Relaxed crystal structures

SrAu2SiSe4 (I222), relaxed in r2SCAN+rVV10:
{"group": "I222", "cell": {"a": 6.578, "b": 7.705, "c": 8.195}, "sites": [["Sr", "2a", 0, 0, 0], ["Au", "4h", 0.5, 0.3098, 0], ["Si", "2d", 0, 0.5, 0], ["Se", "8k", 0.1936, 0.3286, 0.1691]]}
